Relaxed surfaces of Ca2YC6 (C2/m)

Miller indices refer to the conventional cell with roughly a = 7.3 Å, b = 11.3 Å, c = 7.4 Å, beta = 118.0°. A slab's termination, or an adsorbate's site, needn't be the most stable one. Unless it was free, the lattice is the bulk crystal's, which may come from another functional.

A (131) slab (48 C, 16 Ca and 8 Y atoms), relaxed in r2SCAN:
72
Lattice="8.617 0 0 -3.9776 11.7187 0 0 0 23.4301" pbc="T T F"
C 0.292 0.6 7.64
C 3.806 2.514 7.634
C 2.071 5.216 7.594
C 2.523 6.391 7.598
C 0.672 9.214 7.625
C 1.146 10.38 7.644
C 4.466 11.143 7.638
C 3.336 1.341 7.658
C 7.119 3.281 7.734
C -1.028 4.455 7.735
Ca -0.155 6.826 7.75
C 5.741 7.259 7.712
C -2.423 8.438 7.733
Ca 6.125 0.97 7.821
Ca 4.799 4.876 7.755
Ca 3.442 8.786 7.778
Y 1.172 2.911 7.885
Y -1.518 10.746 7.925
C 1.347 3.54 10.345
C 5.912 0.415 10.434
C 6.373 1.599 10.429
Ca 3.653 1.948 10.395
C 0.874 2.359 10.357
Y 7.258 3.912 10.419
C 4.628 4.304 10.361
C 5.091 5.486 10.367
Ca 2.322 5.864 10.374
C -0.455 6.229 10.374
C 0.012 7.408 10.37
Y -2.632 7.808 10.367
C 3.298 8.179 10.413
C 3.767 9.358 10.437
Ca 1.008 9.76 10.399
C -1.741 10.116 10.387
C -1.274 11.302 10.37
Ca 4.632 11.716 10.404
Y 6.175 0.974 13.011
Ca 1.163 2.939 13.035
C 7.06 3.287 13.002
C -1.096 4.471 12.996
Ca 4.824 4.889 13.026
C 2.579 6.488 13.044
Ca -0.17 6.845 13.031
C 5.689 7.247 12.993
C -2.459 8.426 13.017
C 0.188 0.582 13.069
C 3.469 1.346 13.085
C 3.943 2.527 13.074
C 2.112 5.303 13.06
Y 3.471 8.797 13.063
C 0.827 9.197 13.061
C 1.293 10.375 13.056
Ca -1.483 10.74 13.056
C 4.365 11.119 13.064
Y 3.644 1.975 15.545
Y 2.356 5.859 15.506
Ca -1.309 3.916 15.609
Ca 0.018 0.01 15.675
C 5.845 0.431 15.695
C 6.314 1.605 15.696
Ca -2.604 7.818 15.652
C 3.261 8.166 15.697
C 3.715 9.346 15.718
Ca 0.994 9.779 15.68
C 1.011 2.372 15.796
C 1.48 3.545 15.773
C 4.524 4.286 15.79
C 4.99 5.462 15.792
C -0.308 6.225 15.787
C 0.166 7.391 15.805
C -1.684 10.214 15.832
C -1.232 11.389 15.836
